Relaxed structures from a DFT study of the 180° domain wall on (21-30) in wurtzite Al0.583Ga0.417N

They can include metastable forms and reference structures, such as a clean host or a free molecule. Learned potentials proposed many of the starting structures, and made any amorphous part.

The alloy with the wall at one place (Al63Ga45N108), relaxed in r2SCAN+rVV10:
216
Lattice="10.1318 0 0 0 8.2875 0 0.0129 2.9559 27.7704" pbc="T T T"
N 2.728 0.271 0.344
N 7.799 0.215 0.419
Al 4.635 0.261 0.362
Al 9.703 0.253 0.377
N 0.209 1.951 0.728
Al 2.124 1.987 0.734
N 5.182 2.005 0.715
Ga 7.169 1.981 0.741
N 2.743 5.545 1.415
Al 4.662 5.574 1.41
N 7.715 5.581 1.466
Ga 9.705 5.583 1.451
Ga 2.109 7.339 1.705
N 5.255 7.34 1.667
Al 7.143 7.34 1.725
N 0.176 7.374 1.698
N 2.726 2.609 2.41
Al 4.622 2.618 2.396
Ga 9.701 2.615 2.411
N 7.754 2.638 2.457
N 5.234 4.378 2.75
N 0.254 4.384 2.771
Al 2.141 4.379 2.75
Al 7.131 4.385 2.77
Ga 4.626 7.951 3.42
N 7.736 7.978 3.412
Ga 9.692 7.954 3.446
N 2.679 7.955 3.466
N 0.233 1.441 3.795
Al 2.124 1.441 3.775
Al 7.147 1.442 3.791
N 5.253 1.476 3.769
N 7.754 4.928 4.468
N 2.719 4.978 4.459
Al 4.624 4.956 4.454
Ga 9.705 4.967 4.49
Al 2.102 6.742 4.788
N 5.227 6.705 4.775
N 0.199 6.767 4.844
Ga 7.165 6.751 4.81
N 2.748 2.053 5.444
Al 4.647 2.035 5.47
N 7.728 2.02 5.495
Ga 9.685 2.025 5.501
Al 2.129 3.796 5.82
N 5.247 3.801 5.821
Al 7.151 3.789 5.845
N 0.229 3.799 5.891
N 2.7 7.329 6.472
Ga 4.639 7.336 6.507
Al 9.687 7.336 6.523
N 7.787 7.357 6.558
Ga 2.098 0.845 6.827
N 5.274 0.856 6.8
N 0.153 0.793 6.865
Al 7.167 0.834 6.859
N 2.75 4.338 7.518
Al 4.648 4.384 7.521
N 7.787 4.384 7.532
Al 9.692 4.384 7.549
N 0.145 6.145 7.855
Ga 2.099 6.138 7.869
N 5.268 6.129 7.898
Al 7.17 6.151 7.885
Ga 4.649 1.433 8.548
N 7.722 1.433 8.569
Ga 9.677 1.44 8.581
N 2.698 1.467 8.559
Al 2.094 3.216 8.884
N 5.291 3.235 8.864
Al 7.18 3.215 8.903
N 0.19 3.251 8.921
N 2.751 6.72 9.603
Al 4.657 6.741 9.579
Ga 9.677 6.739 9.601
N 7.73 6.75 9.591
Ga 2.098 8.518 9.916
N 5.274 8.488 9.911
Al 7.166 8.527 9.932
N 0.153 8.537 9.982
N 2.685 3.821 10.566
Ga 4.641 3.807 10.6
N 7.792 3.803 10.603
Al 9.695 3.798 10.62
Al 2.092 5.566 10.937
N 5.292 5.601 10.932
N 0.192 5.543 10.996
Al 7.179 5.566 10.957
N 2.72 9.121 11.635
Ga 4.659 9.118 11.643
N 7.771 9.118 11.633
Al 9.669 9.12 11.657
Ga 2.065 2.613 11.948
N 0.109 2.602 11.981
N 5.313 2.619 11.972
Al 7.201 2.613 11.962
N 2.712 6.147 12.613
Ga 4.654 6.167 12.675
N 7.783 6.164 12.657
Al 9.68 6.157 12.67
N 0.122 7.928 13.011
Ga 2.073 7.925 13.004
Al 7.183 7.931 13
N 5.301 7.951 13.054
N 2.727 3.192 13.667
Ga 4.658 3.202 13.708
N 7.792 3.231 13.659
Al 9.678 3.205 13.692
N 0.122 4.956 13.985
Ga 2.107 4.962 13.987
N 5.284 4.981 14.048
Al 7.198 4.98 14.007
N 2.767 8.525 14.683
Al 4.676 8.544 14.715
N 7.777 8.507 14.679
Al 9.68 8.555 14.687
N 0.132 2.003 15.006
Ga 2.122 1.988 15.026
Ga 7.196 2.004 15.034
N 5.218 1.988 15.094
N 2.21 5.529 15.832
Ga 0.229 5.58 15.824
Al 5.367 5.577 15.828
N 7.288 5.568 15.811
Al 7.856 7.315 16.143
N 9.769 7.361 16.128
Ga 2.823 7.292 16.161
N 4.813 7.322 16.152
N 2.215 2.645 16.838
Ga 0.23 2.62 16.854
Al 5.347 2.626 16.855
N 7.265 2.638 16.88
N 4.731 4.384 17.149
Al 7.861 4.385 17.15
Al 2.836 4.369 17.151
N 9.74 4.4 17.211
Ga 0.27 7.941 17.843
Al 5.372 7.94 17.83
N 7.261 7.97 17.802
N 2.206 7.939 17.853
Ga 2.839 9.726 18.189
N 4.787 9.704 18.182
Al 7.859 9.716 18.181
N 9.75 9.72 18.235
N 7.221 4.958 18.833
N 2.2 4.926 18.852
Al 0.299 4.958 18.875
Al 5.333 4.967 18.857
Ga 2.844 6.727 19.22
Ga 7.865 6.749 19.205
N 9.812 6.696 19.204
N 4.803 6.75 19.199
Al 0.275 10.309 19.901
N 2.167 10.332 19.911
Al 5.358 10.303 19.882
N 7.25 10.262 19.887
Al 2.802 3.789 20.241
N 4.709 3.769 20.185
Ga 7.894 3.782 20.222
N 9.855 3.793 20.242
Ga 0.278 7.337 20.926
Al 5.361 7.344 20.909
N 2.218 7.315 20.951
N 7.262 7.351 20.963
N 4.779 9.111 21.215
N 9.768 9.143 21.23
Ga 2.833 9.121 21.269
Al 7.87 9.12 21.252
Al 0.29 4.384 21.948
N 2.203 4.383 21.948
Ga 5.344 4.387 21.927
N 7.296 4.399 21.963
N 4.698 6.191 22.245
Al 2.808 6.147 22.297
N 9.79 6.127 22.314
Al 7.894 6.156 22.28
N 7.308 9.751 22.938
Ga 0.289 9.722 22.966
N 2.242 9.727 23.016
Ga 5.353 9.719 22.974
Al 2.808 3.21 23.311
N 4.699 3.226 23.34
Al 7.894 3.216 23.3
N 9.792 3.243 23.317
Al 0.286 6.732 23.987
Ga 5.355 6.744 23.989
N 7.302 6.709 23.975
N 2.187 6.769 23.97
Al 2.817 8.516 24.343
Ga 7.894 8.52 24.32
N 9.836 8.484 24.335
N 4.71 8.531 24.369
Al 0.288 3.792 25.014
N 2.178 3.753 25.009
Al 5.351 3.782 25.023
N 7.245 3.819 24.971
N 9.788 5.543 25.319
Al 7.887 5.554 25.344
N 4.76 5.528 25.385
Ga 2.822 5.555 25.366
N 7.201 9.121 26.03
Ga 0.324 9.132 26.061
N 2.27 9.11 26.062
Al 5.321 9.127 26.059
Al 2.825 10.884 26.341
N 4.75 10.889 26.346
Ga 7.855 10.891 26.331
N 9.844 10.925 26.36
N 7.243 6.146 26.996
Ga 0.272 6.174 27.036
Al 5.333 6.179 27.047
N 2.254 6.187 27.093
Al 2.847 7.915 27.396
N 4.762 7.921 27.389
Ga 7.824 7.917 27.389
N 9.79 7.931 27.396
